Relaxed point defects in BiSe2 (C2/m)

Each is one defect in a periodic cell, named by the atoms that it adds and removes. Nearby atoms may have rearranged, and its site needn't be the most stable one. Unless it was free, the lattice is the bulk crystal's, which may come from another functional.

Se in place of one Bi atom (Bi15Se33, charge -5), loosely relaxed in r2SCAN+rVV10:
48
Lattice="-8.375 -6.2445 -0.0411 0.9848 -6.2445 9.5811 -7.3902 4.163 9.54" pbc="T T T"
Se -8.724 -6.147 2.82
Se -7.322 -4.253 3.266
Se -2.275 -1.525 4.347
Se -4.891 -6.311 4.628
Se -4.855 -2.392 4.569
Se -10.871 -4.319 5.079
Bi -6.228 -0.253 5.692
Bi -6.493 -8.278 6.147
Bi -6.374 -4.273 6.202
Se -8.416 -6.2 6.347
Se -0.135 -4.155 6.273
Se -8.359 -2.197 6.295
Se -12.121 -2.176 7.931
Se -3.696 -0.072 7.95
Se -3.675 -8.418 8.09
Se -3.594 -4.183 8.072
Bi -10.123 -4.226 8.373
Bi -10.083 -0.106 8.466
Bi -9.925 -8.318 8.572
Bi -1.752 -6.285 8.576
Se -6.372 -10.209 9.016
Se -6.345 -1.986 9.018
Se -6.384 2.178 9.042
Se -6.274 -6.125 9.164
Se -8.572 -10.401 10.006
Se -8.529 -2.244 9.999
Se -8.465 -6.307 10.123
Se -8.511 1.816 10.094
Bi -13.275 -2.028 10.501
Bi -4.775 0.068 10.495
Bi -4.731 -4.089 10.648
Bi -4.735 -8.307 10.752
Se -11.234 -4.05 10.981
Se -11.125 -8.178 11.092
Se -2.818 -6.167 11.127
Se -11.153 0.018 11.053
Se -6.432 -6.247 12.837
Se -6.466 -2.192 12.753
Se -14.449 -4.377 12.917
Bi -8.507 0.377 13.196
Bi -8.505 -8.468 13.345
Bi -8.533 -4.253 13.499
Se -12.466 -5.898 13.876
Se -3.772 -4.177 14.015
Se -9.906 -6.441 14.727
Se -10 -1.944 14.767
Bi -5.371 -1.95 15.187
Se -7.311 -4.137 15.887
